Relaxed structures from a DFT study of atomic C adsorbed on Al-terminated Al3Ta(110)

They can include metastable forms and reference structures, such as a clean host or a free molecule. Learned potentials proposed many of the starting structures, and made any amorphous part.

A slab (Al66CTa18), relaxed in rev-vdW-DF2 with the first 48 atoms held:
85
Lattice="10.8783 0 0 -2.7196 12.8247 0 0 0 22.5" pbc="T T F"
Al 1.36 2.138 6
Al 4.079 2.138 6
Al 6.799 2.138 6
Al 9.518 2.138 6
Al -1.36 6.412 6
Al 1.36 6.412 6
Al 4.079 6.412 6
Al 6.799 6.412 6
Al -1.36 10.687 6
Al 1.36 10.687 6
Al 4.079 10.687 6
Al 6.799 10.687 6
Al 0 0 7.36
Ta 2.72 0 7.36
Al 5.439 0 7.36
Ta 8.159 0 7.36
Ta 0 4.275 7.36
Al 2.72 4.275 7.36
Ta 5.439 4.275 7.36
Al 8.159 4.275 7.36
Al 0 8.55 7.36
Ta 2.72 8.55 7.36
Al 5.439 8.55 7.36
Ta 8.159 8.55 7.36
Al 1.36 2.138 8.72
Al 4.079 2.138 8.72
Al 6.799 2.138 8.72
Al 9.518 2.138 8.72
Al -1.36 6.412 8.72
Al 1.36 6.412 8.72
Al 4.079 6.412 8.72
Al 6.799 6.412 8.72
Al -1.36 10.687 8.72
Al 1.36 10.687 8.72
Al 4.079 10.687 8.72
Al 6.799 10.687 8.72
Ta 0 0 10.079
Al 2.72 0 10.079
Ta 5.439 0 10.079
Al 8.159 0 10.079
Al 0 4.275 10.079
Ta 2.72 4.275 10.079
Al 5.439 4.275 10.079
Ta 8.159 4.275 10.079
Ta 0 8.55 10.079
Al 2.72 8.55 10.079
Ta 5.439 8.55 10.079
Al 8.159 8.55 10.079
Al 1.357 2.141 11.413
Al 4.077 2.14 11.417
Al 6.8 2.142 11.415
Al 9.52 2.142 11.414
Al 1.348 6.412 11.417
Al 4.088 6.412 11.416
Al 6.801 6.407 11.41
Al 9.514 6.41 11.41
Al -1.359 10.693 11.402
Al 1.351 10.685 11.443
Al 4.085 10.685 11.446
Al 6.797 10.694 11.401
Ta 2.713 0.004 12.779
Ta 8.163 0.004 12.783
Ta -0.004 4.278 12.78
Ta 5.437 4.273 12.788
Ta 8.152 8.543 12.761
Al 5.436 0.043 12.947
Al -0.001 0.012 13.004
Al 2.714 4.287 13.017
Al 8.158 4.267 13.004
Al -0.039 8.542 12.957
Al 5.468 8.538 12.956
Ta 2.717 8.656 12.965
Al -1.41 10.682 14.038
Al 6.844 10.681 14.036
Al 1.359 2.146 14.055
Al 9.516 2.14 14.057
Al 4.066 2.159 14.068
Al 6.805 2.152 14.07
Al 1.356 6.402 14.081
Al 4.072 6.401 14.081
Al 6.796 6.4 14.054
Al 9.518 6.403 14.054
Al 1.209 10.861 14.216
Al 4.222 10.866 14.219
C 2.719 9.747 14.647

A slab (Al66CTa18), relaxed in rev-vdW-DF2 with the first 48 atoms held:
85
Lattice="10.8783 0 0 -2.7196 12.8247 0 0 0 22.5" pbc="T T F"
Al 1.36 2.138 6
Al 4.079 2.138 6
Al 6.799 2.138 6
Al 9.518 2.138 6
Al -1.36 6.412 6
Al 1.36 6.412 6
Al 4.079 6.412 6
Al 6.799 6.412 6
Al -1.36 10.687 6
Al 1.36 10.687 6
Al 4.079 10.687 6
Al 6.799 10.687 6
Al 0 0 7.36
Ta 2.72 0 7.36
Al 5.439 0 7.36
Ta 8.159 0 7.36
Ta 0 4.275 7.36
Al 2.72 4.275 7.36
Ta 5.439 4.275 7.36
Al 8.159 4.275 7.36
Al 0 8.55 7.36
Ta 2.72 8.55 7.36
Al 5.439 8.55 7.36
Ta 8.159 8.55 7.36
Al 1.36 2.138 8.72
Al 4.079 2.138 8.72
Al 6.799 2.138 8.72
Al 9.518 2.138 8.72
Al -1.36 6.412 8.72
Al 1.36 6.412 8.72
Al 4.079 6.412 8.72
Al 6.799 6.412 8.72
Al -1.36 10.687 8.72
Al 1.36 10.687 8.72
Al 4.079 10.687 8.72
Al 6.799 10.687 8.72
Ta 0 0 10.079
Al 2.72 0 10.079
Ta 5.439 0 10.079
Al 8.159 0 10.079
Al 0 4.275 10.079
Ta 2.72 4.275 10.079
Al 5.439 4.275 10.079
Ta 8.159 4.275 10.079
Ta 0 8.55 10.079
Al 2.72 8.55 10.079
Ta 5.439 8.55 10.079
Al 8.159 8.55 10.079
Al 4.086 2.137 11.419
Al 6.791 2.147 11.41
Al 9.509 2.14 11.406
Al 1.365 2.153 11.434
Al 1.343 6.403 11.415
Al 4.069 6.411 11.409
Al 6.791 6.418 11.416
Al 9.504 6.417 11.422
Al -1.352 10.672 11.433
Al 1.369 10.684 11.415
Al 4.072 10.677 11.41
Al 6.789 10.689 11.407
Ta 8.08 0.002 12.767
Ta -0.028 4.236 12.819
Ta 5.425 4.291 12.778
Ta 2.702 8.526 12.778
Ta 8.135 8.597 12.819
Ta -0.021 12.822 12.802
Al 10.698 0.003 12.858
Al 2.706 4.254 13.015
Al 8.134 4.29 13.001
Al 5.414 8.545 13
Al -0.013 8.559 13.016
Al 2.691 12.823 13.033
Al 6.751 2.143 14.05
Al 9.434 2.144 14.056
Al 4.079 2.192 14.075
Al 1.338 6.396 14.059
Al 4.069 6.402 14.051
Al 6.792 6.432 14.06
Al 9.501 6.42 14.07
Al 1.361 10.627 14.072
Al 4.032 10.682 14.052
Al 6.713 10.69 14.055
Al 1.337 2.046 14.234
Al -1.384 10.775 14.223
C -1.468 12.822 14.229
